Relaxed structures: BeAg2GeS4

The amount of Se in BeAg2GeS4 was varied, by putting it in place of one S atom in cells of 64, 40 and 16 atoms. In each cell the atoms and the lattice relaxed.

BeAg2GeS4 (I-4), relaxed in r2SCAN+D3(BJ):
{"group": "I-4", "cell": {"a": 5.642, "c": 9.758}, "sites": [["Ag", "2a", 0, 0, 0], ["Ag", "2d", 0, 0.5, 0.75], ["Be", "2b", 0, 0, 0.5], ["Ge", "2c", 0, 0.5, 0.25], ["S", "8g", 0.1947, 0.7579, 0.381]]}

Se substituting for S in BeAg2GeS4 (I-4), 3.12% Se, relaxed in HSE06:
64
Lattice="-11.379 0.0006 -0.0135 0.0006 -11.3516 0.0007 -5.677 -5.6761 9.8893" pbc="T T T"
Ag -5.666 -11.334 0.016
Be -8.527 -8.505 -0.008
Be -2.839 -8.507 -0.001
Be -8.522 -2.831 -0.001
Be -2.85 -2.834 0.004
S -7.153 -9.598 1.173
S -1.455 -9.597 1.178
S -9.917 -7.417 1.155
S -4.223 -7.417 1.179
S -7.145 -3.921 1.174
S -1.465 -3.923 1.184
S -9.917 -1.744 1.169
S -4.218 -1.74 1.187
Ag -8.555 -5.659 2.438
Ag -8.529 -11.352 2.465
Ag -2.823 -11.344 2.477
Ge -11.366 -8.509 2.452
Ge -5.693 -8.508 2.459
Ag -2.845 -5.673 2.481
Ge -11.379 -2.833 2.459
Ge -5.689 -2.825 2.464
S -10.284 -9.973 3.748
S -4.608 -9.978 3.744
S -6.816 -7.051 3.727
S -12.451 -7.044 3.738
S -10.284 -4.291 3.749
S -12.47 -12.734 3.761
S -6.782 -12.726 3.761
S -4.611 -4.291 3.754
Ag -8.54 -14.183 4.931
Be -11.369 -11.357 4.934
Be -5.686 -11.351 4.94
Ag -14.144 -8.594 4.855
Ag -8.537 -8.518 4.935
Be -11.366 -5.671 4.938
Be -5.758 -5.643 4.882
Ag -2.846 -2.858 4.956
S -9.989 -12.441 6.119
S -4.295 -12.433 6.125
S -12.731 -10.27 6.13
S -7.078 -10.267 6.113
S -9.988 -6.764 6.12
Se -4.322 -6.846 6.103
S -12.734 -4.576 6.125
S -7.083 -4.567 6.119
Ag -11.357 -14.186 7.414
Ag -5.659 -14.203 7.416
Ge -14.209 -11.353 7.408
Ge -8.53 -11.356 7.413
Ag -11.367 -8.509 7.422
Ge -14.176 -5.672 7.435
Ge -8.532 -5.672 7.413
Ag -5.747 -8.598 7.501
S -15.286 -15.56 8.708
S -9.611 -15.559 8.709
S -13.113 -12.81 8.697
S -7.427 -12.813 8.697
S -15.285 -9.899 8.716
S -9.612 -9.891 8.707
S -13.088 -7.126 8.735
S -7.444 -7.119 8.725
Ag -17.045 -17.02 9.869
Ag -11.367 -11.351 9.88
Ag -5.691 -11.345 9.881

Se substituting for S in BeAg2GeS4 (I-4), 3.12% Se, relaxed in PBEsol:
64
Lattice="-11.1475 0.0002 -0.0114 0.0002 -11.1149 -0.0001 -5.5636 -5.5573 9.9589" pbc="T T T"
Ag -5.552 -11.096 0.017
Be -8.354 -8.325 -0.006
Be -2.78 -8.33 0
Be -8.345 -2.77 0
Be -2.793 -2.775 0.007
S -7.025 -9.446 1.176
S -1.439 -9.446 1.177
S -9.704 -7.21 1.153
S -4.123 -7.214 1.18
S -7.011 -3.888 1.174
S -1.451 -3.891 1.184
S -9.701 -1.66 1.17
S -4.115 -1.652 1.19
Ag -8.358 -11.118 2.483
Ag -2.765 -11.1 2.499
Ge -11.134 -8.331 2.469
Ge -5.579 -8.33 2.477
Ag -2.791 -5.552 2.497
Ag -8.382 -5.54 2.457
Ge -11.149 -2.774 2.478
Ge -5.572 -2.765 2.482
S -12.267 -12.455 3.797
S -6.695 -12.448 3.796
S -10.027 -9.78 3.784
S -4.472 -9.787 3.78
S -12.247 -6.881 3.771
S -6.728 -6.888 3.764
S -10.029 -4.216 3.786
S -4.467 -4.215 3.791
Ag -13.845 -8.43 4.874
Be -5.642 -5.523 4.92
Be -11.137 -11.123 4.969
Be -5.574 -11.118 4.977
Ag -8.365 -8.338 4.97
Be -11.138 -5.553 4.975
Ag -8.368 -2.775 4.965
Ag -2.789 -2.797 4.988
S -6.928 -10.009 6.145
Se -4.251 -6.756 6.135
S -9.804 -12.235 6.154
S -4.224 -12.224 6.159
S -12.452 -10.01 6.168
S -9.801 -6.672 6.156
S -12.464 -4.432 6.159
S -6.924 -4.421 6.158
Ag -11.13 -13.894 7.47
Ag -5.547 -13.904 7.47
Ge -13.919 -11.117 7.46
Ge -8.362 -11.122 7.465
Ag -11.138 -8.329 7.476
Ge -13.893 -5.554 7.486
Ge -8.359 -5.553 7.467
Ag -5.647 -8.431 7.566
S -15.026 -15.218 8.777
S -9.464 -15.22 8.779
S -12.797 -12.557 8.77
S -7.229 -12.56 8.767
S -15.018 -9.676 8.784
S -9.467 -9.669 8.777
S -12.775 -6.989 8.804
S -7.245 -6.981 8.801
Ag -16.696 -16.661 9.941
Ag -5.577 -11.1 9.941
Ag -11.135 -11.114 9.951

Se substituting for S in BeAg2GeS4 (I-4), 3.12% Se, relaxed in r2SCAN:
64
Lattice="-11.3699 0.0004 -0.0145 0.0004 -11.3361 0.0014 -5.6717 -5.6692 9.8514" pbc="T T T"
Ag -5.66 -11.32 0.018
Be -8.522 -8.493 -0.01
Be -2.837 -8.495 -0.001
Be -8.512 -2.826 0
Be -2.849 -2.829 0.007
S -9.909 -7.394 1.145
S -7.15 -9.596 1.166
S -1.455 -9.594 1.171
S -4.218 -7.394 1.174
S -7.139 -3.927 1.169
S -1.466 -3.929 1.18
S -9.907 -1.73 1.164
S -4.211 -1.724 1.187
Ge -11.356 -8.497 2.439
Ge -5.691 -8.495 2.448
Ag -8.55 -5.651 2.426
Ge -11.37 -2.829 2.45
Ag -8.519 -11.338 2.456
Ag -2.817 -11.322 2.474
Ag -2.843 -5.664 2.473
Ge -5.683 -2.822 2.456
S -12.472 -12.716 3.75
S -10.265 -9.962 3.731
S -4.598 -9.967 3.728
S -12.451 -7.032 3.722
S -6.824 -7.038 3.712
S -10.265 -4.287 3.735
S -4.596 -4.289 3.742
S -6.789 -12.709 3.751
Ag -14.127 -8.596 4.816
Be -11.359 -11.341 4.915
Be -5.684 -11.336 4.922
Ag -8.532 -8.507 4.914
Be -11.357 -5.663 4.919
Be -5.753 -5.639 4.866
Ag -2.846 -2.857 4.937
Ag -8.535 -2.831 4.912
S -9.983 -12.436 6.094
S -4.293 -12.426 6.099
S -12.715 -10.243 6.107
S -7.073 -10.241 6.088
Se -4.318 -6.856 6.078
S -9.981 -6.767 6.095
S -12.722 -4.56 6.099
S -7.074 -4.55 6.097
Ag -11.346 -14.169 7.386
Ag -5.652 -14.183 7.387
Ge -14.195 -11.337 7.378
Ge -8.524 -11.34 7.384
Ag -11.355 -8.497 7.396
Ge -14.166 -5.668 7.404
Ge -8.524 -5.665 7.385
Ag -5.748 -8.595 7.488
S -15.285 -15.539 8.673
S -9.614 -15.537 8.677
S -13.09 -12.796 8.662
S -7.41 -12.798 8.663
S -15.279 -9.884 8.685
S -9.615 -9.876 8.677
S -13.064 -7.117 8.702
S -7.427 -7.11 8.696
Ag -17.03 -16.998 9.831
Ag -11.359 -11.338 9.841
Ag -5.688 -11.326 9.837

Se substituting for S in BeAg2GeS4 (I-4), 3.12% Se, relaxed in r2SCAN+D3(BJ):
64
Lattice="-11.318 0.0003 -0.0138 0.0003 -11.2819 0.0008 -5.6463 -5.6415 9.768" pbc="T T T"
Ag -5.632 -11.265 0.02
Be -2.824 -8.454 -0.001
Be -8.472 -2.812 0.001
Be -2.836 -2.816 0.008
S -9.862 -7.355 1.13
S -7.121 -9.553 1.154
S -1.451 -9.552 1.157
S -4.197 -7.355 1.161
S -7.108 -3.912 1.158
S -1.462 -3.914 1.169
S -9.859 -1.718 1.153
S -4.188 -1.712 1.177
Ag -8.48 -11.285 2.435
Ge -11.304 -8.456 2.417
Ge -5.666 -8.454 2.426
Ag -8.514 -5.624 2.404
Ge -11.319 -2.815 2.43
Ge -5.657 -2.809 2.437
Ag -2.804 -11.267 2.453
Ag -2.832 -5.637 2.452
S -12.419 -12.652 3.721
S -6.761 -12.646 3.722
S -10.215 -9.916 3.701
S -4.575 -9.922 3.698
S -12.398 -6.995 3.691
S -6.797 -7 3.682
S -10.215 -4.269 3.707
S -4.57 -4.271 3.716
Ag -14.061 -8.555 4.772
Be -5.726 -5.614 4.827
Be -11.307 -11.286 4.873
Be -5.658 -11.281 4.881
Ag -8.494 -8.465 4.871
Be -11.305 -5.637 4.877
Ag -8.496 -2.818 4.87
Ag -2.833 -2.841 4.896
S -9.941 -12.38 6.04
S -4.276 -12.369 6.046
S -7.04 -10.188 6.032
Se -4.302 -6.83 6.026
S -9.939 -6.738 6.042
S -12.663 -4.535 6.045
S -7.039 -4.525 6.044
S -12.653 -10.189 6.054
Ag -11.295 -14.102 7.322
Ag -5.627 -14.114 7.324
Ge -14.13 -11.283 7.316
Ge -8.486 -11.286 7.321
Ag -11.304 -8.455 7.335
Ge -14.102 -5.642 7.341
Ge -8.486 -5.637 7.323
Ag -5.725 -8.558 7.43
S -15.219 -15.461 8.6
S -9.574 -15.458 8.605
S -13.027 -12.738 8.591
S -7.373 -12.739 8.59
S -15.211 -9.833 8.614
S -9.575 -9.825 8.605
S -13.001 -7.084 8.633
S -7.39 -7.077 8.627
Ag -16.951 -16.915 9.747
Be -14.129 -14.094 9.757
Ag -11.308 -11.283 9.757
Ag -5.663 -11.269 9.751

Se substituting for S in BeAg2GeS4 (I-4), 5% Se, relaxed in HSE06:
40
Lattice="0.02 -0.0008 9.9058 8.5578 2.8371 4.9693 -2.8603 8.5158 -4.9591" pbc="T T T"
Ag -0.011 8.511 -2.469
S 1.764 7.146 -1.196
Ag 0.058 5.596 -0.087
Be 2.842 8.523 0.011
S 1.495 3.941 1.199
Se -1.488 7.351 1.16
S 4.228 7.432 1.184
S 1.474 9.614 1.196
Ge 0.009 2.858 2.466
Ag 2.868 5.688 2.504
Ge 0.039 8.517 2.513
Ge 5.695 8.519 2.471
S 6.783 7.046 3.749
S 4.579 9.983 3.742
S 1.083 1.383 3.754
S -1.067 4.3 3.786
S 4.604 4.292 3.794
S 1.133 7.064 3.811
Ag 2.842 2.813 4.965
Be 0.025 5.68 4.966
Be 5.707 5.679 4.953
Ag 2.881 8.531 4.982
S 1.397 4.58 6.15
S 7.109 4.612 6.133
S -1.373 6.771 6.129
S 4.325 6.757 6.137
Ag 0.038 2.807 7.438
Ag 5.71 2.872 7.407
Ge 2.866 5.671 7.431
Ag 5.645 8.435 7.527
S 3.965 4.222 8.728
S 3.948 9.914 8.75
S 1.797 1.467 8.752
Ag 0.028 0.004 9.9
Be 2.886 2.844 9.924
Be 8.494 2.874 9.862
Ag 5.705 5.69 9.905
S 4.26 1.75 11.11
S 7.163 3.949 11.099
Ge 5.717 2.843 12.398

Se substituting for S in BeAg2GeS4 (I-4), 5% Se, relaxed in PBEsol:
40
Lattice="0.0166 0.0007 9.9748 8.3835 2.779 5.0017 -2.8003 8.3365 -4.9915" pbc="T T T"
Ag -0.014 8.336 -2.488
S 1.681 7.014 -1.2
Ag 0.069 5.466 -0.104
Be 2.782 8.345 0.014
S 1.487 3.907 1.2
Se -1.474 7.144 1.158
S 4.125 7.229 1.188
S 1.454 9.463 1.196
Ge 0.012 2.799 2.483
Ag 2.81 5.571 2.525
Ge 0.033 8.339 2.528
Ge 5.58 8.343 2.489
S 1.112 1.342 3.791
S -1.091 4.226 3.821
S 4.462 4.213 3.827
S 1.156 6.904 3.844
S 6.691 6.881 3.784
S 4.438 9.791 3.778
Ag 2.784 2.759 4.997
Be 0.024 5.563 5.001
Be 5.59 5.556 4.988
Ag 2.825 8.353 5.013
S 1.35 4.434 6.183
S 6.951 4.466 6.168
S -1.331 6.679 6.165
S 4.247 6.66 6.168
Ag 0.035 2.751 7.496
Ag 5.592 2.813 7.46
Ge 2.804 5.551 7.481
Ag 5.514 8.249 7.591
S 1.71 1.455 8.82
S 3.933 4.122 8.798
S 3.916 9.696 8.826
Be 8.319 2.821 9.932
Ag 0.028 0.01 9.972
Be 2.829 2.785 9.994
Ag 5.584 5.581 9.967
S 4.16 1.663 11.176
S 7.028 3.923 11.167
Ge 5.6 2.785 12.481

Se substituting for S in BeAg2GeS4 (I-4), 5% Se, relaxed in r2SCAN:
40
Lattice="0.0209 -0.0007 9.868 8.5527 2.8331 4.9511 -2.8586 8.5028 -4.9404" pbc="T T T"
Ag -0.011 8.5 -2.46
S 1.752 7.139 -1.192
Ag 0.062 5.576 -0.103
Be 2.838 8.512 0.012
S 1.499 3.948 1.196
Se -1.488 7.322 1.155
S 4.222 7.41 1.178
S 1.473 9.612 1.192
Ge 0.012 2.854 2.457
Ag 2.869 5.681 2.498
Ge 0.038 8.502 2.503
Ge 5.69 8.508 2.46
S 1.094 1.378 3.741
S 6.787 7.032 3.733
S 4.564 9.973 3.727
S -1.074 4.295 3.775
S 4.589 4.285 3.783
S 1.145 7.053 3.798
Ag 2.839 2.807 4.945
Be 0.027 5.673 4.948
Be 5.703 5.67 4.934
Ag 2.882 8.52 4.962
S 1.395 4.561 6.126
S 7.104 4.596 6.109
S -1.369 6.774 6.105
S 4.323 6.758 6.111
Ag 0.042 2.801 7.415
Ag 5.707 2.871 7.377
Ge 2.865 5.663 7.401
Ag 5.635 8.413 7.513
S 1.786 1.466 8.721
S 3.975 4.215 8.696
S 3.957 9.9 8.72
Be 8.49 2.869 9.828
Ag 0.027 0.005 9.863
Be 2.886 2.84 9.888
Ag 5.7 5.685 9.862
S 4.258 1.736 11.067
S 7.16 3.958 11.056
Ge 5.715 2.841 12.351

Se substituting for S in BeAg2GeS4 (I-4), 5% Se, relaxed in r2SCAN+D3(BJ):
40
Lattice="0.0205 -0.0004 9.7856 8.5135 2.8193 4.9096 -2.8457 8.4615 -4.8988" pbc="T T T"
Ag -0.012 8.459 -2.439
S 1.741 7.108 -1.181
Ag 0.061 5.548 -0.106
Be 2.824 8.47 0.013
Se -1.486 7.28 1.144
S 1.497 3.934 1.184
S 4.199 7.37 1.166
S 1.467 9.568 1.179
Ge 0.013 2.841 2.436
Ge 5.663 8.467 2.439
Ag 2.857 5.654 2.478
Ge 0.036 8.459 2.482
S 1.093 1.368 3.712
S -1.07 4.278 3.746
S 6.759 6.995 3.702
S 4.538 9.929 3.696
S 4.564 4.267 3.754
S 1.143 7.017 3.77
Ag 2.825 2.794 4.903
Be 0.028 5.646 4.908
Be 5.677 5.643 4.893
Ag 2.871 8.481 4.92
S 1.385 4.535 6.074
S 7.07 4.571 6.055
S -1.361 6.744 6.051
S 4.305 6.729 6.056
Ag 5.679 2.858 7.313
Ge 2.852 5.635 7.339
Ag 0.041 2.786 7.355
Ag 5.606 8.369 7.456
S 3.961 4.192 8.625
S 1.775 1.462 8.65
S 3.942 9.851 8.652
Be 8.451 2.854 9.747
Ag 0.028 0.006 9.781
Be 2.873 2.827 9.806
Ag 5.675 5.659 9.778
S 4.236 1.724 10.972
S 7.13 3.943 10.961
Ge 5.688 2.827 12.247

Se substituting for S in BeAg2GeS4 (I-4), 12.5% Se, relaxed in HSE06:
16
Lattice="2.893 -2.843 4.987 -2.8441 2.8395 4.9581 -5.7358 -5.6813 -0.0252" pbc="T T T"
Be -2.864 -2.824 -0.002
Ag -2.836 -5.689 2.498
Ge -5.684 -2.825 2.479
Ge 0 -2.83 2.481
Ag -2.917 -0.053 2.543
S -4.604 -4.288 3.777
S -1.101 -1.381 3.782
Be -0.03 0.037 4.923
Ag -2.774 2.77 4.863
Ag -2.851 -2.846 4.983
Se -4.32 -6.839 6.117
S -4.313 -1.073 6.145
S -1.352 -4.576 6.154
S -1.363 1.107 6.168
S -3.893 -4.202 8.743
S -1.751 -1.443 8.744

Se substituting for S in BeAg2GeS4 (I-4), 12.5% Se, relaxed in PBEsol:
16
Lattice="2.8318 -2.7817 5.0191 -2.7914 2.7788 4.9945 -5.6235 -5.5609 -0.0213" pbc="T T T"
Be -2.814 -2.765 0.005
Ag -2.786 -5.559 2.519
Ge -5.578 -2.765 2.495
Ge -0.002 -2.769 2.495
Ag -2.873 -0.055 2.581
S -4.467 -4.208 3.815
S -1.127 -1.336 3.817
Ag -8.326 -2.868 4.862
Ag -2.799 -2.776 5.012
Be -0.028 0.039 4.958
Se -4.251 -6.75 6.148
S -1.324 -4.426 6.187
S -4.25 -1.1 6.183
S -1.315 1.13 6.21
S -3.875 -4.094 8.809
S -1.681 -1.425 8.824

Se substituting for S in BeAg2GeS4 (I-4), 12.5% Se, relaxed in r2SCAN:
16
Lattice="2.8933 -2.8386 4.9696 -2.8434 2.8314 4.9381 -5.7354 -5.6689 -0.0236" pbc="T T T"
Ag -2.831 -5.671 2.494
Ge -5.684 -2.82 2.467
Ge -0.002 -2.821 2.471
Ag -2.919 -0.051 2.55
S -4.593 -4.281 3.765
S -1.112 -1.374 3.771
Ag -2.766 2.743 4.823
Be -0.026 0.035 4.908
Be 0.024 -5.655 4.97
Ag -2.851 -2.842 4.961
Se -4.315 -6.844 6.091
S -1.352 -4.553 6.134
S -4.314 -1.082 6.118
S -1.356 1.116 6.149
S -3.905 -4.194 8.712
S -1.747 -1.444 8.713

Se substituting for S in BeAg2GeS4 (I-4), 12.5% Se, relaxed in r2SCAN+D3(BJ):
16
Lattice="2.8807 -2.8236 4.9278 -2.831 2.8176 4.8971 -5.7102 -5.6397 -0.024" pbc="T T T"
Ge -5.66 -2.807 2.445
Ge -0.002 -2.805 2.449
Ag -2.818 -5.641 2.473
Ag -2.91 -0.055 2.533
S -4.568 -4.261 3.736
S -1.109 -1.363 3.743
Ag -2.752 2.729 4.778
Be 0.024 -5.626 4.928
Ag -2.84 -2.823 4.918
Be -0.024 0.035 4.869
Se -4.299 -6.815 6.038
S -1.345 -4.525 6.076
S -4.299 -1.078 6.065
S -1.345 1.116 6.097
S -3.89 -4.168 8.639
S -1.737 -1.438 8.643
